Relaxed point defects in GaSe (R3m)

Each is one defect in a periodic cell, named by the atoms that it adds and removes. Nearby atoms may have rearranged, and its site needn't be the most stable one. Unless it was free, the lattice is the bulk crystal's, which may come from another functional.

One interstitial Se atom (Ga24Se25, charge +4), relaxed in r2SCAN+rVV10:
49
Lattice="-7.5109 2.1682 -8.0299 -1.8777 -7.5887 -8.0299 -9.3886 1.0841 8.0299" pbc="T T T"
Ga -9.448 -5.494 -13.757
Se -9.335 -3.298 -12.671
Se -7.723 -2.034 -9.771
Se -5.617 -5.581 -9.601
Se -9.403 -5.425 -9.264
Se -11.275 -2.163 -9.265
Ga -7.417 -4.207 -8.828
Ga -14.94 -4.332 -8.124
Ga -11.29 -4.311 -8.122
Ga -9.396 -1.102 -8.132
Se -5.902 -3.167 -6.903
Ga -14.927 -4.33 -5.711
Ga -11.265 -4.312 -5.709
Ga -13.142 -1.088 -5.694
Ga -9.381 -1.119 -5.669
Ga -3.818 -4.319 -5.231
Ga -5.67 -1.253 -4.988
Ga -7.393 -4.234 -4.916
Se -9.394 -5.442 -4.554
Se -5.61 1.084 -4.623
Se -13.096 -5.407 -4.496
Se -15.011 -2.187 -4.528
Se -11.265 -2.18 -4.541
Se -13.151 1.06 -4.504
Se -9.409 1.054 -4.541
Se -3.576 -2.149 -4.262
Se -5.561 -5.599 -4.209
Se -7.705 -2.045 -4.024
Se -12.991 -1.033 -1.53
Se -7.514 -4.353 -1.269
Se -5.63 -1.104 -1.277
Se -11.241 2.173 -1.298
Se -11.235 -4.349 -1.183
Se -1.908 -1.092 -1.226
Se -9.396 -1.048 -1.227
Se -15.011 2.2 -1.207
Ga -15.078 -0.13 -0.797
Ga -13.239 -3.214 -0.595
Ga -5.648 -3.258 -0.093
Ga -9.327 -3.209 -0.095
Ga -7.473 -0.027 -0.101
Ga -3.797 -0.026 -0.09
Ga -0.052 -0.043 -0.084
Ga -11.243 0.059 -0.09
Ga -9.31 -3.218 2.312
Ga -7.455 -0.027 2.314
Ga -11.225 0.058 2.341
Ga -3.793 -0.044 2.353
Se -9.363 -1.059 3.459
